Relaxed surfaces of PaOs3 (Pm-3m)

Miller indices refer to the conventional cell with roughly a = 4.0 Å. A slab's termination, or an adsorbate's site, needn't be the most stable one. Unless it was free, the lattice is the bulk crystal's, which may come from another functional.

A (221) slab (24 Os and 8 Pa atoms), relaxed in r2SCAN+rVV10:
32
Lattice="5.7144 0 0 2.8572 8.5716 0 0 0 26.2752" pbc="T T F"
Pa 5.62 7.672 8.288
Os 2.764 7.859 8.45
Os 4.041 5.577 8.792
Os 7.205 5.577 8.796
Os 5.621 1.72 9.017
Pa 2.766 2.887 9.73
Os 5.622 3.978 9.768
Os 1.439 0.398 10.455
Os 4.09 0.397 10.455
Os 5.623 6.573 10.992
Pa 2.766 6.635 11.178
Os 4.136 4.272 11.873
Os 7.109 4.272 11.873
Os 2.766 1.876 12.354
Pa 5.623 1.886 12.406
Os 4.194 8.096 13.138
Os 7.051 8.095 13.138
Os 2.765 5.743 13.921
Pa 5.623 5.734 13.87
Os 1.395 3.347 14.402
Os 4.136 3.347 14.402
Pa 2.766 0.984 15.097
Os 5.623 1.046 15.284
Os 4.092 7.221 15.82
Os 7.155 7.222 15.82
Os 5.621 3.641 16.507
Pa 2.765 4.732 16.545
Os 5.624 5.9 17.258
Os 1.491 2.043 17.481
Os 4.042 2.041 17.481
Os 5.623 8.332 17.825
Pa 8.482 8.518 17.987

A (210) slab (42 Os and 14 Pa atoms), relaxed in r2SCAN+rVV10:
56
Lattice="8.0814 0 0 0 9.0353 0 0 0 28.1494" pbc="T T F"
Os 1.309 2.186 8.005
Os 6.916 2.188 8.004
Pa 4.112 5.48 8.724
Os 2.022 8.986 8.694
Os 6.201 8.988 8.692
Pa 0.071 5.477 8.765
Os 4.113 8.158 9.54
Os 2.077 3.768 9.649
Os 6.147 3.768 9.649
Os 0.07 8.082 9.712
Pa 4.112 1.843 10.321
Os 2.118 6.375 10.405
Os 6.106 6.374 10.407
Pa 0.071 1.785 10.47
Os 4.111 4.533 11.305
Os 2.111 0.02 11.396
Os 6.112 0.02 11.396
Os 0.071 4.533 11.351
Os 2.109 2.698 12.244
Os 6.114 2.699 12.244
Pa 4.112 7.202 12.331
Pa 0.071 7.18 12.38
Os 0.071 0.897 13.13
Os 4.112 0.904 13.074
Os 2.095 5.395 13.178
Os 6.128 5.396 13.178
Pa 0.071 3.614 14.081
Pa 4.112 3.614 14.069
Os 2.091 8.132 14.075
Os 6.132 8.132 14.075
Os 2.087 1.833 14.972
Os 6.136 1.833 14.972
Os 4.112 6.331 15.019
Os 0.071 6.324 15.075
Pa 0.071 0.027 15.818
Pa 4.112 0.048 15.77
Os 2.074 4.53 15.906
Os 6.15 4.53 15.906
Os 0.071 2.696 16.844
Os 4.112 2.695 16.798
Os 2.071 7.208 16.753
Os 6.152 7.209 16.753
Os 2.065 0.854 17.743
Os 6.158 0.854 17.744
Pa 4.112 5.443 17.68
Pa 0.071 5.386 17.829
Os 4.111 8.182 18.437
Os 2.106 3.46 18.5
Os 6.117 3.46 18.5
Os 0.072 8.106 18.61
Pa 0.071 1.749 19.425
Pa 4.112 1.751 19.384
Os 2.161 7.275 19.457
Os 6.063 7.278 19.455
Os 2.875 5.041 20.145
Os 5.35 5.043 20.144

A (211) slab (42 Os and 14 Pa atoms), relaxed in r2SCAN+rVV10 with the first 20 atoms held:
56
Lattice="6.9987 0 0 0 11.4288 0 0 0 27.0473" pbc="T T F"
Os 4.666 1.429 11.874
Os 4.666 4.286 11.874
Os 4.666 7.143 11.874
Os 4.666 10 11.874
Os 0 0 12.699
Pa 0 2.857 12.699
Os 0 5.714 12.699
Pa 0 8.572 12.699
Os 2.333 1.429 13.524
Os 2.333 4.286 13.524
Os 2.333 7.143 13.524
Os 2.333 10 13.524
Pa 4.666 0 14.348
Os 4.666 2.857 14.348
Pa 4.666 5.714 14.348
Os 4.666 8.572 14.348
Os 0 1.429 15.173
Os 0 4.286 15.173
Os 0 7.143 15.173
Os 0 10 15.173
Pa 0.24 0.013 7.971
Os 2.926 5.709 8.177
Os 2.516 1.336 8.594
Os 2.509 10.099 8.601
Os 1.691 3.652 8.7
Os 1.71 7.771 8.692
Pa 4.737 2.852 9.377
Pa 4.738 8.576 9.369
Os 4.752 11.426 9.422
Os 4.867 5.721 9.588
Os 0.052 1.47 10.189
Os 6.957 4.367 10.196
Os 6.967 7.08 10.19
Os 0.05 9.964 10.18
Os 2.402 8.578 11.05
Pa 2.335 0.001 11.125
Os 2.399 2.85 11.056
Pa 2.323 5.712 11.064
Pa 2.33 8.571 15.922
Pa 2.343 2.86 15.984
Os 2.267 5.721 15.993
Os 2.264 11.422 15.998
Os 4.699 1.492 16.857
Os 4.709 4.205 16.852
Os 4.614 7.102 16.858
Os 4.616 10.037 16.868
Os 6.797 2.851 17.46
Os 6.914 8.576 17.626
Pa 6.929 5.722 17.671
Pa 6.927 11.424 17.678
Os 2.977 4.92 18.349
Os 2.958 0.804 18.356
Os 2.158 9.903 18.446
Os 2.151 7.236 18.455
Os 1.739 2.866 18.871
Pa 4.428 8.561 19.075

A (311) slab (54 Os and 18 Pa atoms), relaxed in r2SCAN+rVV10:
72
Lattice="9.8977 0 0 -3.2992 10.9423 0 0 0 25.2465" pbc="T T F"
Os 7.411 7.426 7.538
Os 8.714 2.761 7.653
Pa 1.763 9.231 7.733
Pa 3.399 3.983 7.833
Os 6.325 9.592 7.763
Os 7.447 5.002 8.013
Os 2.735 6.736 7.96
Os 7.86 0.319 8.177
Pa 0.153 5.893 8.659
Os 5.543 0.926 8.766
Os 5.13 5.973 8.789
Pa 1.625 0.448 8.864
Os 5.807 3.324 8.911
Os -0.801 8.632 8.873
Os 4.222 8.614 8.886
Os 0.854 3.181 8.956
Os 3.334 2.389 10.045
Os 2.466 5.16 10.119
Os 1.626 7.884 10.097
Os 0.745 10.484 10.113
Pa 8.209 2.454 10.221
Pa 6.629 7.884 10.191
Os 5.855 10.67 10.259
Os 7.588 5.223 10.436
Os 0.84 1.679 11.32
Os 0.056 4.436 11.306
Os -0.763 7.182 11.285
Os -1.639 9.891 11.34
Pa 3.284 9.92 11.317
Os 5.72 1.718 11.4
Pa 4.881 4.449 11.411
Os 4.11 7.185 11.373
Os 5.782 9.164 12.542
Pa 3.289 0.946 12.563
Os 8.233 0.949 12.576
Os 2.441 3.675 12.588
Os 7.372 3.684 12.601
Pa 1.655 6.419 12.6
Os 6.586 6.453 12.629
Os 0.845 9.169 12.58
Os 0.804 0.267 13.732
Os 5.742 0.166 13.829
Pa -0.04 2.973 13.817
Os 4.104 5.645 13.834
Os -0.799 5.749 13.789
Os 3.288 8.36 13.843
Pa -1.615 8.505 13.793
Os 4.928 2.924 13.886
Os 7.292 2.135 14.874
Os 5.679 7.637 14.864
Pa 4.919 10.356 14.906
Pa 6.638 4.985 15.017
Os 0.121 10.417 15.013
Os 2.47 2.11 15.071
Os 1.701 4.812 15.06
Os 0.832 7.624 15.116
Os 4.053 4.102 16.204
Os -1.722 7.135 16.231
Os 2.507 9.602 16.233
Os -0.101 1.257 16.253
Pa 3.248 6.774 16.307
Pa 4.948 1.445 16.414
Os -0.348 5.137 16.467
Os 6.949 9.524 16.673
Os 8.034 3.249 16.985
Os 2.169 0.391 17.092
Os 5.822 7.241 17.33
Pa -0.031 8.977 17.344
Os 7.513 0.846 17.401
Pa 1.492 3.156 17.366
Os 5.949 4.743 17.591
Os 4.539 9.401 17.671

A (320) slab (60 Os and 20 Pa atoms), relaxed in r2SCAN+rVV10:
80
Lattice="8.0814 0 0 0 14.569 0 0 0 26.7069" pbc="T T F"
Os 6.749 7.896 8.119
Os 1.142 8.08 8.077
Os 1.967 0.642 8.224
Os 1.955 3.266 8.394
Pa 4.007 11.354 8.368
Pa 8.001 11.378 8.373
Os 1.946 5.916 8.788
Os 4.098 14.093 8.892
Os 7.905 14.083 8.882
Os 6.088 5.755 9.161
Pa 4.167 2.336 9.438
Pa 7.829 2.297 9.424
Os 6.033 9.717 9.497
Os 1.934 9.806 9.53
Os 1.977 12.48 9.847
Os 3.911 5.073 9.92
Os 5.999 12.431 9.907
Os 0.099 4.989 9.995
Pa 3.951 7.861 10.436
Os 6.006 0.615 10.57
Pa 8.063 7.803 10.597
Os 1.972 0.686 10.661
Os 4.007 10.68 11.004
Os 8.01 10.693 11.05
Os 1.972 3.283 11.126
Os 6.014 3.404 11.169
Os 1.998 6.145 11.736
Os 6 6.181 11.707
Pa 3.981 13.46 11.705
Pa 8.042 13.466 11.699
Os 4.008 1.687 12.209
Os 8.016 1.683 12.207
Os 5.998 8.941 12.18
Os 1.986 8.97 12.185
Os 1.964 11.761 12.742
Os 6.021 11.784 12.77
Pa 3.974 4.479 12.856
Pa 8.052 4.468 12.885
Os 6.014 0.023 13.35
Os 3.998 7.292 13.303
Os 8.038 7.277 13.404
Os 1.973 14.546 13.357
Pa 4.011 10.101 13.822
Os 1.981 2.785 13.937
Pa 8.015 10.09 13.851
Os 6.005 2.808 13.965
Os 1.957 5.628 14.527
Os 6.027 5.599 14.522
Os 3.975 12.886 14.5
Os 8.049 12.882 14.498
Pa 4.002 1.103 15.008
Pa 8.022 1.109 15.002
Os 1.959 8.388 15
Os 6.039 8.424 14.97
Os 1.973 11.165 15.538
Os 6.012 11.286 15.581
Os 3.969 3.876 15.657
Os 8.048 3.888 15.703
Os 6.012 13.883 16.046
Pa 4.022 6.766 16.11
Os 1.966 13.954 16.137
Pa 7.992 6.708 16.271
Os 4.14 9.58 16.712
Os 1.958 2.138 16.8
Os 7.952 9.495 16.787
Os 6.017 2.089 16.86
Os 5.975 4.763 17.176
Os 1.993 4.852 17.21
Pa 0.127 12.233 17.269
Pa 3.789 12.272 17.283
Os 2.048 8.814 17.546
Os 0.057 0.476 17.815
Os 3.864 0.486 17.825
Os 5.987 8.653 17.919
Pa 3.961 3.191 18.334
Pa 8.047 3.215 18.338
Os 5.996 11.303 18.313
Os 6.008 13.927 18.483
Os 5.183 6.489 18.629
Os 2.708 6.673 18.588

A (310) slab (48 Os and 16 Pa atoms), relaxed in r2SCAN+rVV10:
64
Lattice="8.0814 0 0 0 12.7778 0 0 0 25.7223" pbc="T T F"
Pa 0 12.702 7.906
Os 4.041 6.622 8.063
Os 4.041 0.453 8.454
Os 2.131 11.195 8.506
Os 5.951 11.195 8.506
Os 2.642 2.688 8.792
Os 5.439 2.688 8.792
Pa 0 9.004 8.898
Pa 4.041 9.138 8.866
Os 0 2.441 9.14
Os 2.145 7.161 9.654
Os 5.936 7.161 9.654
Os 1.96 0.582 9.827
Os 6.122 0.582 9.827
Pa 0 5.134 10.076
Pa 4.041 5.033 10.186
Os 0 11.469 10.321
Os 4.041 11.541 10.357
Os 1.998 9.632 10.848
Os 6.084 9.632 10.848
Os 1.987 3.22 11.094
Os 6.095 3.22 11.094
Os 0 7.654 11.332
Os 4.041 7.724 11.444
Pa 4.041 1.264 11.751
Pa 0 1.249 11.857
Os 1.982 5.762 12.048
Os 6.1 5.762 12.048
Os 2.018 12.139 12.332
Os 6.064 12.139 12.332
Pa 0 10.207 12.835
Os 4.041 3.816 12.866
Os 0 3.851 12.857
Pa 4.041 10.237 12.887
Os 2.023 8.306 13.391
Os 6.059 8.306 13.391
Os 2.059 1.904 13.675
Os 6.023 1.904 13.675
Pa 4.041 6.418 13.865
Pa 0 6.403 13.971
Os 0 12.721 14.278
Os 4.041 0.013 14.39
Os 2.054 4.447 14.628
Os 6.028 4.447 14.628
Os 2.043 10.813 14.874
Os 6.038 10.813 14.874
Os 0 8.904 15.365
Os 4.041 8.976 15.401
Pa 0 2.634 15.537
Pa 4.041 2.532 15.646
Os 2.081 7.084 15.895
Os 6.001 7.084 15.895
Os 1.896 0.505 16.068
Os 6.186 0.505 16.068
Os 4.041 5.226 16.582
Pa 4.041 11.44 16.824
Os 1.398 4.979 16.93
Os 6.683 4.979 16.93
Pa 0 11.306 16.856
Os 1.91 9.25 17.216
Os 6.171 9.25 17.216
Os 0 7.213 17.268
Os 0 1.044 17.659
Pa 4.041 7.743 17.817

A (100) slab (24 Os and 8 Pa atoms), relaxed in r2SCAN+rVV10 with the first 16 atoms held:
32
Lattice="4.0407 0 0 0 8.0814 0 0 0 29.6425" pbc="T T F"
Pa 0 0 11.791
Os 2.02 2.02 11.791
Pa 0 4.041 11.791
Os 2.02 6.061 11.791
Os 2.02 0 13.811
Os 0 2.02 13.811
Os 2.02 4.041 13.811
Os 0 6.061 13.811
Pa 0 0 15.831
Os 2.02 2.02 15.831
Pa 0 4.041 15.831
Os 2.02 6.061 15.831
Os 2.02 0 17.852
Os 0 2.02 17.852
Os 2.02 4.041 17.852
Os 0 6.061 17.852
Pa 4.039 0 7.714
Pa 0.001 4.041 7.714
Os 2.02 2.02 7.965
Os 2.02 6.061 7.965
Os 2.021 0 9.757
Os 0 2.02 9.756
Os 2.02 4.041 9.757
Os 0 6.061 9.756
Os 2.02 2.02 19.668
Os 2.02 6.061 19.668
Pa 3.887 0 19.904
Pa 0.154 4.041 19.904
Os 1.001 1.323 21.982
Os 3.039 2.717 21.982
Os 3.039 5.364 21.982
Os 1.001 6.758 21.982
